Relaxed structures from a DFT study of S on As's site at the coherent twin boundary on (111) in GaAs (F-43m); a rotation twin

They can include metastable forms, forms that only their symmetry keeps from distorting, and reference structures, such as a clean host or a free molecule. Many lattices were held, and may come from another functional. Learned potentials proposed many of the starting structures, and made any amorphous part.

A periodic cell with the fault and a point defect at one site (119 As, 120 Ga and 1 S atoms, charge +1), relaxed in r2SCAN:
240
Lattice="12.0318 -6.9465 0 0 13.8931 0 0 0 32.7749" pbc="T T T"
As 10.031 -3.477 2.449
As 4.011 -0.001 2.442
As 8.023 -0.001 2.437
As 12.03 0.003 2.436
As 2.004 3.475 2.443
As 6.009 3.469 2.45
As 10.023 3.471 2.437
As 4.01 6.949 2.437
As 8.017 6.945 2.437
As 12.029 6.945 2.443
As 2.004 10.427 2.449
As 6.017 10.418 2.436
Ga 6.02 -1.161 3.247
Ga 2.004 5.795 3.247
Ga 10.021 5.786 3.247
Ga 10.029 -1.157 3.252
Ga 2.005 -1.147 3.259
Ga 0.009 2.31 3.259
Ga 4.001 2.31 3.259
Ga 8.02 2.313 3.252
Ga 12.029 2.317 3.252
Ga 6.012 5.789 3.252
Ga 4.012 9.264 3.252
Ga 8.021 9.259 3.252
As 12.024 -4.627 5.738
As 6.02 -1.161 5.705
As 10.024 -1.155 5.711
As 4.013 2.319 5.737
As 8.02 2.315 5.711
As 12.027 2.315 5.711
As 2.002 5.797 5.705
As 6.013 5.791 5.711
As 10.017 5.785 5.705
As 4.009 9.261 5.711
As 8.017 9.261 5.711
As 2.003 12.73 5.738
Ga 4.023 -2.319 6.528
Ga 8.024 -2.318 6.534
Ga 6.024 1.148 6.528
Ga 2.003 1.159 6.505
Ga 10.024 1.158 6.537
Ga 0.001 4.646 6.529
Ga 4.004 4.646 6.528
Ga 8.013 4.629 6.534
Ga 12.015 4.628 6.528
Ga 2.003 8.111 6.534
Ga 6.014 8.105 6.537
Ga 10.014 8.094 6.528
As 4.015 -2.295 8.998
As 8.022 -2.317 9.004
As 5.999 1.142 8.998
S 2.002 1.159 9.011
As 10.023 1.159 9.007
As 0.017 4.629 8.998
As 3.986 4.629 8.998
As 8.013 4.629 9.004
As 12.02 4.652 8.998
As 2.002 8.11 9.004
As 6.013 8.105 9.007
As 10.037 8.089 8.998
Ga 8.025 -4.63 9.836
Ga 12.002 -4.615 9.839
Ga 6.023 -1.164 9.846
Ga 10.026 -1.163 9.836
Ga 4.034 2.332 9.839
Ga 8.01 2.317 9.837
Ga 2.001 5.803 9.846
Ga 6.009 5.783 9.837
Ga 10.011 5.783 9.846
Ga 0 9.268 9.836
Ga 4.003 9.268 9.836
Ga 2.002 12.704 9.84
As 6.019 -1.16 12.29
As 10.027 -1.156 12.283
As 2.003 -1.136 12.28
As 0.016 2.307 12.279
As 3.99 2.306 12.279
As 8.018 2.313 12.284
As 12.027 2.319 12.283
As 2.003 5.797 12.29
As 6.01 5.791 12.284
As 10.019 5.787 12.29
As 4.01 9.266 12.283
As 8.02 9.26 12.283
Ga 10.024 -3.473 13.094
Ga 4.018 -0.005 13.112
Ga 8.022 0 13.11
Ga 12.028 0.004 13.11
Ga 2.002 3.486 13.113
Ga 6.013 3.474 13.094
Ga 10.021 3.472 13.11
Ga 8.015 6.947 13.111
Ga 12.02 6.942 13.112
Ga 4.009 6.951 13.111
Ga 2.002 10.421 13.094
Ga 6.016 10.418 13.11
As 10.032 -3.476 15.547
As 6.009 3.47 15.547
As 2.004 10.428 15.547
As 6.017 -3.474 15.559
As -0.001 0.001 15.559
As 4.01 0.001 15.559
As 8.023 0 15.559
As 2.005 3.474 15.56
As 10.024 3.473 15.559
As 4.01 6.95 15.559
As 8.018 6.946 15.559
As -0.001 6.95 15.559
Ga 10.024 -5.789 16.377
Ga 4.011 -2.316 16.377
Ga 8.024 -2.318 16.374
Ga 12.03 -2.313 16.377
Ga 2.004 1.158 16.379
Ga 6.017 1.158 16.378
Ga 10.026 1.158 16.382
Ga 4.01 4.633 16.378
Ga 8.016 4.629 16.374
Ga 12.03 4.631 16.377
Ga 2.004 8.11 16.374
Ga 6.015 8.105 16.382
As 10.028 -5.789 18.829
As 4.012 -2.316 18.829
As 8.026 -2.317 18.827
As 2.007 1.158 18.83
As 6.017 1.158 18.829
As 10.028 1.158 18.832
As 0.001 4.631 18.829
As 4.012 4.631 18.829
As 8.02 4.629 18.827
As 2.007 8.108 18.827
As 6.017 8.104 18.833
As 0.001 11.577 18.829
Ga 8.023 -4.632 19.65
Ga 2.006 -1.158 19.649
Ga 6.019 -1.159 19.646
Ga 10.028 -1.158 19.65
Ga 0.001 2.315 19.649
Ga 4.012 2.315 19.649
Ga 8.021 2.315 19.65
Ga 2.006 5.791 19.646
Ga 10.026 5.788 19.646
Ga 0.001 9.262 19.65
Ga 4.012 9.262 19.65
Ga 6.016 5.788 19.65
As 8.025 -4.632 22.101
As 2.008 -1.159 22.101
As 6.02 -1.159 22.099
As 10.03 -1.159 22.101
As 0.003 2.315 22.101
As 4.014 2.314 22.101
As 8.024 2.315 22.101
As 2.008 5.789 22.099
As 6.019 5.787 22.102
As 10.029 5.788 22.099
As 0.003 9.262 22.101
As 4.014 9.262 22.101
Ga 6.019 -3.474 22.925
Ga 10.03 -3.475 22.924
Ga 0.002 -0.001 22.924
Ga 4.014 -0.002 22.924
Ga 8.024 -0.002 22.924
Ga 2.008 3.473 22.923
Ga 6.018 3.472 22.925
Ga 10.029 3.472 22.924
Ga 0.003 6.946 22.924
Ga 4.013 6.946 22.924
Ga 8.024 6.945 22.924
Ga 2.008 10.419 22.925
As 6.02 -3.475 25.393
As 10.03 -3.475 25.392
As 0.003 -0.002 25.393
As 4.015 -0.002 25.392
As 8.025 -0.002 25.392
As 2.009 3.473 25.392
As 6.019 3.472 25.393
As 10.03 3.472 25.393
As 0.004 6.945 25.393
As 4.014 6.945 25.393
As 8.025 6.945 25.393
As 2.009 10.419 25.393
Ga 8.026 -4.632 26.211
Ga 2.009 -1.159 26.21
Ga 6.021 -1.159 26.212
Ga 10.031 -1.159 26.211
Ga 0.004 2.314 26.21
Ga 4.014 2.314 26.21
Ga 8.025 2.314 26.211
Ga 2.009 5.788 26.212
Ga 6.019 5.787 26.211
Ga 10.03 5.787 26.212
Ga 0.004 9.261 26.211
Ga 4.015 9.261 26.211
As 8.025 -4.633 28.666
As 2.008 -1.159 28.666
As 6.02 -1.16 28.669
As 10.03 -1.16 28.666
As 0.003 2.314 28.666
As 4.013 2.314 28.666
As 8.023 2.313 28.666
As 2.008 5.789 28.669
As 6.018 5.787 28.666
As 10.028 5.787 28.669
As 0.002 9.261 28.666
As 4.013 9.261 28.666
Ga 10.03 -5.79 29.482
Ga 4.013 -2.316 29.481
Ga 8.026 -2.318 29.483
Ga 2.008 1.156 29.48
Ga 6.018 1.157 29.481
Ga 10.029 1.156 29.479
Ga 0.003 4.63 29.481
Ga 4.013 4.629 29.481
Ga 8.021 4.628 29.483
Ga 2.008 8.106 29.483
Ga 6.019 8.103 29.479
Ga 0.003 11.577 29.481
As 4.011 -2.316 31.941
As 8.025 -2.319 31.943
As 2.006 1.157 31.94
As 6.016 1.156 31.942
As 10.027 1.157 31.937
As 0.001 4.63 31.941
As 4.011 4.63 31.942
As 8.018 4.628 31.943
As 2.006 8.107 31.943
As 6.017 8.103 31.937
As 10.027 8.102 31.941
As 0 11.577 31.941
Ga 6.018 -3.475 32.752
Ga 10.032 -3.477 32.76
Ga 0.001 0 32.755
Ga 4.011 0 32.754
Ga 8.024 -0.002 32.752
Ga 2.006 3.472 32.754
Ga 6.013 3.47 32.76
Ga 10.026 3.471 32.752
Ga 0.001 6.947 32.752
Ga 4.012 6.948 32.752
Ga 8.02 6.945 32.752
Ga 2.006 10.424 32.76

A periodic cell with the fault and a point defect at one site (119 As, 120 Ga and 1 S atoms, charge +1), relaxed in r2SCAN:
240
Lattice="12.0318 -6.9465 0 0 13.8931 0 0 0 32.7749" pbc="T T T"
As 6.018 -3.475 2.439
As 10.025 -3.474 2.438
As 8.027 -0.003 2.434
As 10.029 3.473 2.438
As 0 6.949 2.439
As 8.022 6.949 2.439
As 12.027 6.944 2.433
As 4.011 6.953 2.434
As 2.004 10.419 2.439
As 4.011 -0.004 2.46
As 2.002 3.476 2.46
As 6.02 3.476 2.46
Ga 12.023 -4.639 3.248
Ga 6.028 -1.161 3.249
Ga 4.011 2.316 3.228
Ga 8.031 2.308 3.248
Ga 2.009 5.801 3.248
Ga 6.014 5.801 3.249
Ga 1.994 12.732 3.248
Ga 8.022 -4.631 3.26
Ga 10.031 -1.16 3.255
Ga 10.024 5.787 3.254
Ga 0.001 9.262 3.26
Ga 4.011 9.267 3.255
As 8.022 -4.63 5.716
As 2.024 -1.153 5.703
As 5.998 -1.153 5.703
As 10.023 -1.155 5.709
As 0.014 2.329 5.703
S 4.011 2.315 5.718
As 8.008 2.33 5.703
As 2 5.771 5.703
As 6.022 5.772 5.703
As 10.031 5.791 5.709
As 0 9.263 5.715
As 4.011 9.257 5.709
Ga 10.035 -5.79 6.547
Ga 8.02 -2.308 6.548
Ga 10.02 1.156 6.548
Ga 2.011 8.1 6.548
Ga 6.012 8.1 6.548
Ga 0.003 11.585 6.547
Ga 12.022 -2.309 6.551
Ga 1.981 1.143 6.552
Ga 6.041 1.144 6.552
Ga 8.032 4.637 6.551
Ga 4.012 4.664 6.553
Ga 4.011 11.566 6.551
As 10.029 -5.788 9.009
As 8.02 -2.314 9.009
As 12.026 -2.312 9.01
As 2.018 1.165 9.005
As 6.004 1.165 9.005
As 10.025 1.159 9.009
As 4.011 4.617 9.006
As 8.027 4.634 9.011
As 2.005 8.103 9.009
As 6.016 8.103 9.009
As 0.002 11.579 9.009
As 4.011 11.571 9.01
Ga 8.021 -4.631 9.834
Ga 12.029 -4.626 9.83
Ga 6.012 -1.163 9.829
Ga 10.021 -1.155 9.838
Ga 8.024 2.321 9.829
Ga 1.999 5.789 9.829
Ga 6.022 5.789 9.83
Ga 10.032 5.792 9.838
Ga 0 9.262 9.833
Ga 4.01 9.256 9.838
Ga 2.008 12.73 9.83
Ga 4.011 2.315 9.851
As 8.022 -4.631 12.282
As 2.005 -1.154 12.279
As 6.017 -1.154 12.279
As 10.028 -1.158 12.284
As 0.004 2.313 12.279
As 4.011 2.316 12.293
As 8.019 2.314 12.279
As 2.009 5.788 12.279
As 6.013 5.787 12.279
As 10.027 5.789 12.285
As 0 9.262 12.282
As 4.011 9.263 12.285
Ga 6.017 -3.472 13.102
Ga 10.028 -3.475 13.101
Ga 0 0 13.105
Ga 4.011 -0.004 13.105
Ga 8.022 -0.001 13.104
Ga 2.003 3.475 13.105
Ga 6.019 3.475 13.106
Ga 10.026 3.472 13.101
Ga 0.002 6.946 13.102
Ga 4.011 6.947 13.104
Ga 8.02 6.946 13.101
Ga 2.005 10.421 13.101
As 6.016 -3.472 15.554
As 10.028 -3.474 15.553
As 0.001 0 15.556
As 4.011 0 15.556
As 8.021 0 15.555
As 2.005 3.474 15.556
As 6.016 3.473 15.557
As 10.026 3.473 15.553
As 0.001 6.946 15.554
As 4.011 6.946 15.555
As 8.02 6.946 15.553
As 2.005 10.421 15.553
Ga 10.026 -5.789 16.374
Ga 4.011 -2.316 16.375
Ga 8.022 -2.316 16.374
Ga 2.005 1.158 16.376
Ga 6.016 1.157 16.376
Ga 10.027 1.157 16.374
Ga -0.001 4.631 16.375
Ga 4.01 4.631 16.376
Ga 8.022 4.631 16.375
Ga 2.005 8.105 16.374
Ga 6.016 8.105 16.374
Ga -0.001 11.577 16.374
As 10.026 -5.789 18.828
As 4.01 -2.316 18.829
As 8.021 -2.316 18.828
As 2.005 1.158 18.829
As 6.016 1.157 18.829
As 10.027 1.158 18.828
As -0.001 4.631 18.829
As 4.01 4.631 18.829
As 8.021 4.631 18.829
As 2.005 8.105 18.828
As 6.016 8.104 18.828
As 0 11.577 18.828
Ga 8.02 -4.631 19.647
Ga 2.004 -1.158 19.646
Ga 6.016 -1.158 19.646
Ga 10.026 -1.158 19.646
Ga -0.001 2.315 19.646
Ga 4.01 2.315 19.646
Ga 8.021 2.315 19.646
Ga 2.004 5.789 19.646
Ga 6.015 5.789 19.646
Ga 10.027 5.789 19.646
Ga -0.001 9.262 19.647
Ga 4.01 9.262 19.647
As 8.021 -4.631 22.101
As 2.004 -1.158 22.1
As 6.016 -1.158 22.101
As 10.026 -1.157 22.1
As -0.001 2.315 22.1
As 4.01 2.316 22.1
As 8.021 2.315 22.1
As 2.005 5.789 22.1
As 6.015 5.789 22.1
As 10.026 5.789 22.1
As 0 9.262 22.101
As 4.01 9.262 22.101
Ga 6.015 -3.473 22.923
Ga 10.026 -3.473 22.922
Ga -0.001 0 22.924
Ga 4.01 0 22.922
Ga 8.02 0 22.924
Ga 2.004 3.473 22.921
Ga 6.015 3.473 22.922
Ga 10.025 3.473 22.922
Ga -0.001 6.946 22.923
Ga 4.01 6.947 22.924
Ga 8.02 6.946 22.922
Ga 2.005 10.42 22.922
As 6.016 -3.473 25.393
As 10.027 -3.473 25.393
As -0.001 0 25.395
As 4.01 0 25.392
As 8.022 0 25.395
As 2.005 3.474 25.392
As 6.016 3.474 25.392
As 10.026 3.473 25.393
As 0 6.946 25.393
As 4.01 6.948 25.395
As 8.021 6.947 25.393
As 2.005 10.42 25.393
Ga 8.021 -4.631 26.209
Ga 2.006 -1.157 26.21
Ga 6.016 -1.157 26.21
Ga 10.029 -1.158 26.211
Ga 0 2.316 26.21
Ga 4.011 2.316 26.207
Ga 8.021 2.316 26.21
Ga 2.006 5.789 26.21
Ga 6.016 5.789 26.21
Ga 10.025 5.788 26.211
Ga 0 9.262 26.209
Ga 4.011 9.265 26.211
As 8.021 -4.631 28.665
As 2.005 -1.157 28.668
As 6.016 -1.157 28.668
As 10.03 -1.16 28.67
As 0 2.315 28.668
As 4.01 2.316 28.665
As 8.021 2.315 28.668
As 2.006 5.789 28.668
As 6.015 5.789 28.668
As 10.022 5.787 28.669
As 0 9.262 28.665
As 4.01 9.267 28.67
Ga 10.026 -5.79 29.478
Ga 4.011 -2.31 29.486
Ga 8.023 -2.316 29.479
Ga 2.006 1.158 29.478
Ga 6.016 1.159 29.478
Ga 10.028 1.157 29.478
Ga 0.005 4.629 29.486
Ga 4.011 4.631 29.478
Ga 8.017 4.629 29.486
Ga 2.005 8.106 29.479
Ga 6.016 8.106 29.478
Ga -0.001 11.578 29.478
As 8.024 -2.317 31.939
As 2.004 1.157 31.941
As 6.018 1.157 31.941
As 10.029 1.157 31.938
As 4.011 4.633 31.941
As 12.03 4.63 31.938
As 2.005 8.107 31.939
As 6.016 8.107 31.938
As 10.024 8.103 31.938
As 4.011 -2.308 31.95
As 0.006 4.628 31.95
As 8.015 4.628 31.95
Ga 8.025 -0.002 32.749
Ga 12.029 6.945 32.748
Ga 4.011 6.951 32.749
Ga 6.018 -3.471 32.754
Ga 10.028 -3.476 32.753
Ga 4.011 0.012 32.758
Ga 2.016 3.468 32.758
Ga 6.007 3.468 32.758
Ga 10.026 3.471 32.753
Ga 0.003 6.947 32.754
Ga 8.019 6.947 32.753
Ga 2.004 10.422 32.753

A periodic cell with the fault and a point defect at one site (119 As, 120 Ga and 1 S atoms, charge +1), relaxed in r2SCAN:
240
Lattice="12.0318 -6.9465 0 0 13.8931 0 0 0 32.7749" pbc="T T T"
As 6.015 -3.472 2.441
As 10.027 -3.475 2.441
As 4.009 -0.002 2.439
As 8.02 -0.001 2.439
As 2.003 3.473 2.439
As 6.015 3.473 2.44
As 10.023 3.471 2.441
As 0.001 6.945 2.441
As 4.009 6.947 2.438
As 8.018 6.945 2.441
As 12.03 6.945 2.439
As 2.004 10.421 2.441
Ga 4.009 2.315 3.245
Ga 8.02 -4.631 3.252
Ga 2.003 -1.156 3.255
Ga 6.016 -1.156 3.255
Ga 10.026 -1.158 3.251
Ga 0 2.313 3.255
Ga 8.018 2.313 3.255
Ga 12.03 2.315 3.252
Ga 2.007 5.788 3.255
Ga 6.012 5.788 3.255
Ga 10.025 5.788 3.251
Ga 4.01 9.263 3.251
As 8.019 -4.63 5.71
As 2.003 -1.154 5.717
As 6.013 -1.154 5.717
As 10.023 -1.156 5.71
As 0 2.315 5.717
As 4.008 2.316 5.708
As 8.016 2.315 5.717
As 12.029 2.316 5.711
As 2.006 5.788 5.717
As 6.01 5.788 5.717
As 10.024 5.79 5.71
As 4.008 9.262 5.71
Ga 10.024 -5.788 6.529
Ga 8.02 -2.315 6.53
Ga 12.028 -2.313 6.528
Ga 2.01 1.163 6.536
Ga 6.006 1.163 6.536
Ga 10.025 1.159 6.53
Ga 4.008 4.623 6.536
Ga 8.02 4.633 6.527
Ga 12.029 4.632 6.529
Ga 2.003 8.106 6.53
Ga 6.014 8.106 6.53
Ga 4.009 11.577 6.528
As 8.019 -2.315 9.004
As 12.023 -2.31 9.002
As 1.997 1.157 9.027
As 6.016 1.157 9.028
As 10.024 1.159 9.004
As 4.007 4.637 9.028
As 8.023 4.636 9.001
As 12.027 4.632 9.004
As 2.002 8.108 9.004
As 6.013 8.107 9.004
As 10.022 8.106 9.004
As 4.007 11.573 9.002
Ga 8.017 -4.629 9.825
Ga 12.018 -4.621 9.817
Ga 6.01 -1.169 9.818
Ga 10.019 -1.154 9.825
Ga 4.007 2.317 9.794
Ga 8.026 2.326 9.817
Ga 12.028 2.317 9.825
Ga 1.99 5.795 9.818
Ga 6.024 5.794 9.817
Ga 10.027 5.793 9.825
Ga 4.007 9.259 9.825
Ga 2.004 12.725 9.817
As 8.019 -4.629 12.28
As 10.027 -1.157 12.28
As 1.997 -1.138 12.272
As 6.019 -1.138 12.272
As 0.01 2.305 12.271
S 4.007 2.318 12.281
As 8.007 2.305 12.271
As 12.029 2.318 12.28
As 2.02 5.788 12.272
As 5.996 5.788 12.271
As 10.022 5.79 12.279
As 4.008 9.268 12.28
Ga 6.009 -3.467 13.11
Ga 10.029 -3.469 13.109
Ga 4.007 -0.029 13.113
Ga 8.027 -0.003 13.115
Ga 12.03 -0.003 13.109
Ga 1.976 3.491 13.114
Ga 6.041 3.492 13.114
Ga 10.018 3.478 13.109
Ga 8.017 6.943 13.109
Ga 12.021 6.944 13.114
Ga 4.008 6.959 13.115
Ga 2.007 10.427 13.109
As 6.018 -3.469 15.558
As 10.027 -3.475 15.557
As 4.01 0.024 15.554
As 8.026 -0.001 15.561
As 2.023 3.465 15.554
As 5.997 3.464 15.554
As 10.025 3.472 15.557
As 0.003 6.95 15.558
As 8.017 6.949 15.557
As 12.026 6.946 15.561
As 4.01 6.954 15.561
As 2.002 10.424 15.557
Ga 4.01 -2.313 16.368
Ga 8.022 -2.316 16.384
Ga 1.994 1.154 16.387
Ga 6.026 1.153 16.387
Ga 10.028 1.159 16.384
Ga -0.001 4.633 16.368
Ga 4.01 4.645 16.387
Ga 8.02 4.632 16.368
Ga 12.029 4.631 16.384
Ga 2.004 8.109 16.384
Ga 6.016 8.108 16.384
Ga 10.023 8.105 16.384
As 10.026 -5.79 18.832
As 4.013 -2.308 18.821
As 8.025 -2.316 18.833
As 2.007 1.158 18.834
As 6.018 1.158 18.834
As 10.03 1.157 18.832
As 0.009 4.627 18.821
As 4.012 4.631 18.834
As 8.017 4.627 18.821
As 2.007 8.107 18.832
As 6.018 8.106 18.833
As 0 11.576 18.832
Ga 10.033 -1.16 19.647
Ga 10.024 5.786 19.647
Ga 4.012 9.267 19.647
Ga 8.023 -4.631 19.654
Ga 2.006 -1.159 19.652
Ga 6.019 -1.159 19.652
Ga 0 2.315 19.652
Ga 4.012 2.315 19.653
Ga 8.024 2.315 19.652
Ga 2.006 5.791 19.652
Ga 6.018 5.79 19.652
Ga 0.002 9.262 19.654
As 8.025 -4.633 22.103
As 2.009 -1.16 22.101
As 6.02 -1.16 22.101
As 10.034 -1.161 22.098
As 0.004 2.314 22.101
As 4.015 2.313 22.102
As 8.025 2.314 22.101
As 2.009 5.787 22.101
As 6.02 5.787 22.101
As 10.027 5.785 22.098
As 0.004 9.26 22.103
As 4.015 9.264 22.098
Ga 6.02 -3.475 22.928
Ga 10.03 -3.476 22.927
Ga 4.014 -0.003 22.927
Ga 8.027 -0.003 22.924
Ga 2.009 3.471 22.927
Ga 6.019 3.471 22.928
Ga 10.03 3.471 22.927
Ga 0.004 6.944 22.928
Ga 4.014 6.947 22.924
Ga 8.024 6.944 22.927
Ga 2.009 10.418 22.927
Ga 0.002 13.89 22.924
As 6.021 -3.476 25.393
As 10.032 -3.476 25.393
As 4.015 -0.003 25.393
As 8.027 -0.004 25.391
As 2.01 3.47 25.393
As 6.021 3.47 25.394
As 10.031 3.47 25.393
As 0.005 6.943 25.393
As 4.015 6.945 25.391
As 8.026 6.943 25.393
As 2.01 10.417 25.393
As 0.004 13.889 25.391
Ga 8.026 -4.634 26.213
Ga 2.009 -1.16 26.213
Ga 6.022 -1.16 26.213
Ga 10.032 -1.161 26.213
Ga 0.005 2.312 26.213
Ga 4.016 2.313 26.213
Ga 8.026 2.312 26.213
Ga 2.011 5.786 26.212
Ga 6.02 5.786 26.213
Ga 10.031 5.786 26.213
Ga 0.005 9.259 26.213
Ga 4.016 9.259 26.213
As 6.019 -1.161 28.667
As 10.03 -1.161 28.667
As 0.003 2.312 28.666
As 4.013 2.312 28.667
As 8.024 2.312 28.667
As 2.009 5.786 28.666
As 6.018 5.786 28.666
As 10.029 5.785 28.667
As 0.003 9.259 28.666
As 4.013 9.259 28.666
As 8.024 9.259 28.666
As 2.008 12.732 28.666
Ga 4.014 -2.318 29.482
Ga 8.025 -2.319 29.483
Ga 2.008 1.154 29.483
Ga 6.019 1.155 29.483
Ga 10.03 1.154 29.483
Ga 0.004 4.628 29.482
Ga 4.014 4.628 29.483
Ga 8.024 4.628 29.482
Ga 2.008 8.102 29.483
Ga 6.019 8.102 29.483
Ga 10.029 8.101 29.483
Ga 0.003 11.574 29.483
As 8.023 -2.318 31.941
As 2.005 1.156 31.94
As 6.016 1.156 31.94
As 10.028 1.155 31.941
As 0.001 4.629 31.94
As 4.011 4.629 31.94
As 8.021 4.629 31.94
As 2.006 8.103 31.94
As 6.016 8.103 31.94
As 10.026 8.102 31.941
As -0.001 11.575 31.941
As 4.011 11.576 31.94
Ga 6.017 -3.474 32.756
Ga 10.028 -3.476 32.756
Ga 4.011 -0.002 32.755
Ga 8.022 -0.002 32.755
Ga 2.006 3.472 32.754
Ga 6.017 3.472 32.755
Ga 10.026 3.471 32.756
Ga 0.002 6.944 32.756
Ga 4.011 6.945 32.754
Ga 8.02 6.944 32.756
Ga 2.006 10.419 32.756
Ga 0 13.891 32.755
